Relaxed surfaces of SbLi3Zn4S8 (P-4)

Miller indices refer to the conventional cell with roughly a = 5.5 Å, c = 10.8 Å. A slab's termination, or an adsorbate's site, needn't be the most stable one. Unless it was free, the lattice is the bulk crystal's, which may come from another functional.

A (101) slab (9 Li, 24 S, 3 Sb and 12 Zn atoms), relaxed in r2SCAN with the first 26 atoms held:
48
Lattice="5.5364 0 0 0 12.0544 0 0 0 30.309" pbc="T T F"
S 4.127 5.148 11.418
S 1.39 11.205 11.485
Li 0 3.231 12.058
Li 2.768 9.435 12.149
S 4.134 1.473 12.7
S 1.319 7.536 12.754
Li 2.768 5.697 13.333
Zn 0 11.725 13.333
S 1.409 3.817 13.992
S 4.146 9.916 13.977
Zn 2.768 1.841 14.456
Zn 0 8.282 14.669
S 1.403 0.196 15.17
S 4.217 6.288 15.168
Sb 0 4.426 15.792
Zn 2.768 10.453 15.792
S 4.127 2.605 16.336
S 1.39 8.662 16.403
Li 0 0.688 16.976
Li 2.768 6.892 17.067
S 4.134 10.984 17.618
S 1.319 4.993 17.672
Li 2.768 3.155 18.251
Zn 0 9.182 18.251
S 1.409 1.274 18.91
S 4.146 7.373 18.895
Li 0.176 5.296 7.586
S 3.997 3.858 7.727
Zn 5.108 2.288 8.924
S 4.031 0.289 8.988
S 1.49 6.502 9.096
Zn 2.756 4.494 9.512
S 4.178 8.773 10.111
Zn 5.236 10.857 10.108
S 1.401 2.764 10.239
Zn 2.74 0.937 10.843
Sb 5.532 6.997 10.858
Zn 2.787 11.327 19.36
Zn 5.498 5.685 19.672
S 4.143 3.739 20.165
S 1.341 9.774 20.203
Zn 2.411 7.78 20.291
Sb 5.43 1.801 20.691
S 4.149 11.955 21.23
S 1.439 6.057 21.315
Li 2.42 4.019 21.866
Li 1.713 11.69 21.975
S 1.188 2.034 22.592

A (111) slab (18 Li, 48 S, 6 Sb and 24 Zn atoms), relaxed in r2SCAN with the first 36 atoms held:
96
Lattice="12.0544 0 0 -5.0856 14.8106 0 0 0 25.3628" pbc="T T F"
S 10.079 3.528 10.817
S 7.536 10.934 10.817
S 8.831 7.104 10.869
S 6.288 14.509 10.869
Li -0.077 2.043 11.327
Li -2.619 9.449 11.327
Zn -1.23 5.787 11.373
Zn -3.772 13.192 11.373
S 7.691 0.542 11.682
S 5.148 7.947 11.682
S 6.36 4.283 11.802
S 3.817 11.688 11.802
Li 8.24 2.83 12.212
Sb 6.969 6.532 12.212
Li 5.697 10.235 12.212
Sb 4.426 13.937 12.212
S 4.016 1.388 12.645
S 1.473 8.794 12.645
S 2.739 5.07 12.678
S 0.196 12.475 12.678
Zn 4.384 3.575 13.051
Li 3.231 7.318 13.097
Zn 1.841 10.98 13.051
Li 0.688 14.724 13.097
S 0.404 2.227 13.609
S -0.85 5.898 13.592
S -2.138 9.632 13.609
S -3.392 13.304 13.592
Zn 2.213 0.76 14.05
Zn 0.942 4.463 14.05
Zn -0.33 8.165 14.05
Zn -1.601 11.868 14.05
S 8.831 2.965 14.546
S 7.536 6.794 14.494
S 6.288 10.37 14.546
S 4.993 14.2 14.494
S -0.583 3.3 7.099
S 7.909 4.563 7.747
S 5.143 11.941 7.801
S -3.886 14.519 7.825
S 8.97 0.879 8.121
Li 2.083 6.943 8.119
S 6.399 8.386 8.054
Zn 0.838 1.95 8.214
Li -0.399 14.388 8.161
Sb 7.03 10.673 8.259
Sb 9.57 3.135 8.488
Li 5.747 14.116 8.489
Li 8.123 6.791 8.572
S 3.919 5.586 8.846
S 1.374 12.974 8.831
S 5.344 1.712 8.917
S 2.704 9.116 8.986
Li 5.798 4.086 9.065
Li 3.219 11.404 9.12
Zn 4.512 7.744 9.33
Zn -2.619 11.453 9.284
Zn 7.102 0.298 9.389
S -2.597 13.835 9.356
S -0.925 10.116 9.717
S 0.339 6.344 9.822
S 1.764 2.731 10.056
Zn 3.713 1.669 10.416
Zn 2.27 5.047 10.366
Zn 1.115 8.412 10.421
Zn 0.24 11.936 10.444
Zn 10.773 1.652 15.031
Zn 8.179 9.062 14.992
Li 6.831 12.653 15.044
Li 9.399 5.309 15.051
S 5.153 3.849 15.229
S 2.708 11.17 15.335
S 6.411 0.14 15.548
S 3.962 7.535 15.535
Li 3.169 13.428 15.776
Sb 6.934 2.487 15.945
Zn 1.889 6.882 16.236
Sb 4.588 9.841 16.215
Li 5.773 6.003 16.272
Zn -0.792 14.337 16.282
S 2.752 1.098 16.358
S 1.561 4.669 16.357
S 0.228 8.37 16.354
S -1.039 12.124 16.353
Li 0.748 10.615 16.495
Li 3.51 3.383 17.023
Zn 0.769 0.234 17.129
Zn -0.529 4.07 17.108
Zn -1.779 7.594 17.125
Zn -3.128 11.431 17.1
S 11.137 1.782 17.288
S 8.605 9.164 17.266
S 9.794 5.448 17.406
S 7.254 12.885 17.389
S 6.792 3.09 18.353
S 5.357 4.497 18.391

A (001) slab (3 Li, 8 S, 1 Sb and 4 Zn atoms), relaxed in r2SCAN with the first 6 atoms held:
16
Lattice="5.5364 0 0 0 5.5364 0 0 0 24.8547" pbc="T T F"
S 1.39 1.403 10.895
S 4.146 4.134 10.895
Zn 0 2.768 12.029
Li 2.768 0 12.162
S 4.217 1.409 13.571
S 1.319 4.127 13.571
Zn 2.768 0 8.014
S 4.269 1.487 8.22
S 1.268 4.05 8.22
Zn 0 0 9.58
Zn 2.768 2.768 9.55
Sb 0 0 14.932
Li 2.768 2.768 14.986
S 1.443 1.176 16.36
S 4.094 4.36 16.36
Li 0 2.768 17.081

A (112) slab (12 Li, 32 S, 4 Sb and 16 Zn atoms), relaxed in r2SCAN with the first 18 atoms held:
64
Lattice="7.8297 0 0 0 13.265 0 0 0 26.9838" pbc="T T F"
Li 5.872 7.419 11.218
Zn 1.957 7.526 11.296
S 1.985 0.645 13.46
S 7.766 3.987 13.524
S 1.975 7.291 13.538
S 3.924 10.547 13.527
S 7.821 10.568 13.498
S 5.844 0.57 13.563
S 3.979 3.954 13.569
S 5.855 7.281 13.553
Zn 5.872 11.472 14.182
Li 0 1.711 14.319
Sb 3.915 1.711 14.319
Zn 0 8.344 14.319
Zn 3.915 8.344 14.319
Li 1.957 11.58 14.26
Li 1.957 5.108 14.378
Zn 5.872 5.215 14.456
S 7.335 2.148 6.667
S 1.849 5.556 7.006
S 5.342 11.929 6.974
S 3.886 8.659 7.14
S 5.638 5.323 7.154
Zn 7.126 0.06 7.306
Li 1.567 3.095 7.366
S 3.69 2.027 7.956
Zn 5.819 3.104 8.025
Sb 3.748 6.43 8.011
Li 2.023 9.919 8.13
Li 7.685 6.118 8.16
S 1.244 12.308 8.238
Zn 5.33 10.079 8.26
Zn 3.832 13.019 8.312
S 2.534 2.628 9.675
S 0.452 12.746 10.149
S 6.007 9.612 10.321
S 6.128 3.062 10.355
S 3.83 6.327 10.395
S 2.053 9.586 10.409
S 0.047 6.362 10.494
S 4.154 12.767 10.533
Zn 2.285 0.661 11.112
Li 6.068 0.771 11.115
Li 4.07 3.997 11.105
Sb 0.378 4.035 11.152
Zn 0.127 10.598 11.178
Zn 4.021 10.563 11.224
S 5.868 11.751 16.606
S 7.802 8.309 16.726
S 2.016 11.654 16.737
S 5.863 4.98 16.798
S 3.903 8.335 16.752
S 0.104 1.676 16.88
S 1.951 4.875 16.904
Zn 0.033 6.062 16.929
Zn 1.924 9.379 16.896
Zn 3.864 6.084 16.952
Li 5.873 9.508 17.387
Zn 2.158 2.599 17.54
Li 5.716 2.682 17.651
Sb 7.823 12.654 17.679
Li 3.951 12.957 17.677
S 3.831 1.777 18.61
S 7.67 12.313 19.871

A (110) slab (18 Li, 48 S, 6 Sb and 24 Zn atoms), relaxed in r2SCAN:
96
Lattice="7.8297 0 0 0 21.4156 0 0 0 26.0803" pbc="T T F"
S 4.398 1.43 7.136
S 3.757 6.388 7.204
S 7.75 6.627 7.152
Li 5.746 7.777 7.311
Li 3.448 3.902 7.561
S 0.592 2.203 7.717
Zn 1.867 7.53 7.655
Zn 6.221 2.55 7.904
S 2.186 20.063 8.705
Sb 3.922 10.996 8.891
Li 0.259 0.049 9.006
S 1.433 3.666 8.983
S 1.98 9.447 8.965
S 5.874 14.493 9.016
Sb 4.04 21.396 9.014
Zn 7.612 5.508 9.113
S 1.956 14.562 9.074
S 5.99 20.072 9.068
S 5.772 9.393 9.152
Li 7.788 10.646 9.21
S 5.684 4.173 9.341
Zn 4.268 5.987 9.321
Zn 7.763 15.534 9.617
Zn 3.985 15.556 9.609
Li 1.98 18.648 10.756
Zn 5.908 18.519 10.885
S 3.827 1.336 10.99
Li 1.928 8.132 11.025
S 0.011 17.327 11.022
S 3.953 17.357 11.038
S 7.786 1.31 11.074
Zn 1.87 2.709 11.094
S 0.009 6.72 11.077
Zn 5.956 8.034 11.11
S 3.825 11.939 11.137
Zn 2.043 13.466 11.086
Li 5.79 2.759 11.233
S 0.036 12.046 11.178
Li 5.78 13.414 11.156
S 3.942 6.908 11.303
S 1.979 4.061 12.907
S 1.866 20.009 12.948
S 5.882 19.972 12.892
Zn 7.826 5.387 13.018
S 1.964 14.783 12.959
Zn 3.896 16.07 13.009
Li 3.891 21.343 12.98
Sb 7.771 21.368 12.994
S 5.866 4.075 13.121
Zn 3.934 5.363 13.071
S 5.963 9.301 13.133
Li 3.939 10.635 13.1
Sb 0.058 10.66 13.087
Zn 0.003 16.095 13.062
S 1.948 9.264 13.188
S 5.85 14.768 13.173
Li 2.04 13.467 14.847
S 3.888 17.616 14.778
S 4.004 1.231 14.943
S 7.794 1.339 14.902
Li 2.05 2.706 14.924
Zn 5.787 2.758 14.994
S 3.877 6.649 15.042
S 0.044 12.018 15.007
Zn 5.96 13.417 14.987
S 7.821 17.428 15.003
Zn 1.873 18.742 14.97
S 7.819 6.619 15.059
S 4.003 12.044 15.09
Li 5.902 18.84 15.055
Zn 1.921 7.811 15.195
Li 5.849 7.94 15.324
Zn 0.067 4.826 16.464
Zn 3.844 4.849 16.471
S 2.146 14.881 16.739
Zn 3.562 16.695 16.759
S 2.058 20.101 16.928
Li 0.042 21.354 16.87
S 5.873 3.854 17.006
S 1.839 9.365 17.012
Zn 0.218 16.216 16.967
S 1.956 3.785 17.064
Sb 3.79 10.688 17.067
Li 7.571 10.757 17.075
S 6.396 14.373 17.097
S 5.85 20.155 17.116
Sb 3.908 0.288 17.19
S 5.644 9.355 17.375
Zn 1.609 13.258 18.177
S 7.237 12.911 18.363
Zn 5.963 18.238 18.425
Li 4.382 14.61 18.519
Li 2.084 18.485 18.77
S 3.431 12.137 18.944
S 4.072 17.096 18.876
S 0.08 17.334 18.929
